Relaxed crystal structures

HgMnAs4O12 (P-31m), relaxed in r2SCAN+U:
{"group": "P-31m", "cell": {"a": 4.84, "c": 9.747}, "sites": [["Mn", "1a", 0, 0, 0], ["Hg", "1b", 0, 0, 0.5], ["As", "4h", "1/3", "2/3", 0.2407], ["O", "6k", 0.3675, 0, 0.1366], ["O", "6k", 0.62, 0, 0.346]]}

HgMnGe2Te2O12 (P-3), relaxed in r2SCAN+U:
{"group": "P-3", "cell": {"a": 5.046, "c": 9.679}, "sites": [["Mn", "1a", 0, 0, 0], ["Hg", "1b", 0, 0, 0.5], ["Ge", "2d", "1/3", "2/3", 0.2415], ["Te", "2d", "2/3", "1/3", 0.2411], ["O", "6g", 0.3591, -0.0044, 0.1335], ["O", "6g", 0.0049, 0.6256, 0.3511]]}

HgMnTe3O12 (P2), relaxed in r2SCAN+U:
{"group": "P2", "cell": {"a": 5.099, "b": 8.944, "c": 5.098, "beta": 94.5}, "sites": [["Hg", "1a", 0, -0.0322, 0], ["Te", "1b", 0, 0.3373, 0.5], ["Mn", "1d", 0.5, 0.8253, 0.5], ["Te", "1d", 0.5, 0.158, 0.5], ["Te", "1b", 0, 0.6703, 0.5], ["O", "2e", 0.3577, 0.9959, 0.291], ["O", "2e", 0.8008, 0.1841, 0.2857], ["O", "2e", 0.7933, 0.814, 0.2887], ["O", "2e", 0.8616, 0.4985, 0.2846], ["O", "2e", 0.2962, 0.6908, 0.2968], ["O", "2e", 0.2972, 0.3057, 0.2909]]}

HgMnTe3O12 (P2), relaxed in r2SCAN:
{"group": "P2", "cell": {"a": 5.095, "b": 8.938, "c": 5.1, "beta": 94.52}, "sites": [["Hg", "1a", 0, -0.0322, 0], ["Te", "1b", 0, 0.3373, 0.5], ["Mn", "1d", 0.5, 0.8252, 0.5], ["Te", "1d", 0.5, 0.1576, 0.5], ["Te", "1b", 0, 0.6706, 0.5], ["O", "2e", 0.3581, 0.9954, 0.291], ["O", "2e", 0.8009, 0.184, 0.2858], ["O", "2e", 0.7922, 0.8143, 0.2891], ["O", "2e", 0.8612, 0.4987, 0.2848], ["O", "2e", 0.2968, 0.6915, 0.2971], ["O", "2e", 0.2972, 0.3056, 0.291]]}

HgMnTe3O12 (P2/c), relaxed in r2SCAN+U:
{"group": "P2/c", "cell": {"a": 5.112, "b": 8.955, "c": 10.336, "beta": 86.63}, "sites": [["Hg", "2a", 0, 0, 0], ["Te", "2e", 0, 0.3852, 0.25], ["Mn", "2f", 0.5, 0.8832, 0.25], ["Te", "2f", 0.5, 0.2083, 0.25], ["Te", "2e", 0, 0.7174, 0.25], ["O", "4g", 0.3857, 0.0465, 0.1476], ["O", "4g", 0.8285, 0.2361, 0.1438], ["O", "4g", 0.8202, 0.8632, 0.1435], ["O", "4g", 0.8918, 0.5491, 0.144], ["O", "4g", 0.3197, 0.7452, 0.1514], ["O", "4g", 0.325, 0.3567, 0.1472]]}

HgMnTe3O12 (R-3), relaxed in r2SCAN+U:
{"group": "R-3", "cell": {"a": 10.543, "c": 6.276}, "sites": [["Hg", "3a", 0, 0, 0], ["Mn", "3b", 0, 0, 0.5], ["Te", "9d", 0.5, 0, 0.5], ["O", "18f", 0.2285, 0.2643, 0.0725], ["O", "18f", 0.3663, 0.5402, 0.3523]]}

HgMnTe3O12 (P21/c), relaxed in r2SCAN+U:
{"group": "P2_1/c", "cell": {"a": 10.342, "b": 8.851, "c": 10.312, "beta": 84.24}, "sites": [["Hg", "4e", 0.1149, 0.2439, -0.0005], ["Mn", "4e", 0.8773, 0.0442, 0.2539], ["Te", "4e", 0.3762, 0.0381, 0.2469], ["Te", "4e", 0.1244, 0.8679, 0.2461], ["Te", "4e", 0.6294, 0.8798, 0.2536], ["O", "4e", 0.0696, 0.7038, 0.1429], ["O", "4e", 0.7959, 0.8955, 0.1474], ["O", "4e", 0.7899, 0.5172, 0.147], ["O", "4e", 0.5803, 0.7097, 0.1479], ["O", "4e", 0.2922, 0.8947, 0.142], ["O", "4e", 0.2843, 0.5183, 0.147], ["O", "4e", 0.3226, 0.2064, 0.1408], ["O", "4e", 0.0396, 0.3946, 0.1437], ["O", "4e", 0.0401, 0.0177, 0.1508], ["O", "4e", 0.8287, 0.2024, 0.1506], ["O", "4e", 0.5389, 0.3979, 0.1444], ["O", "4e", 0.543, 0.0197, 0.1438]]}
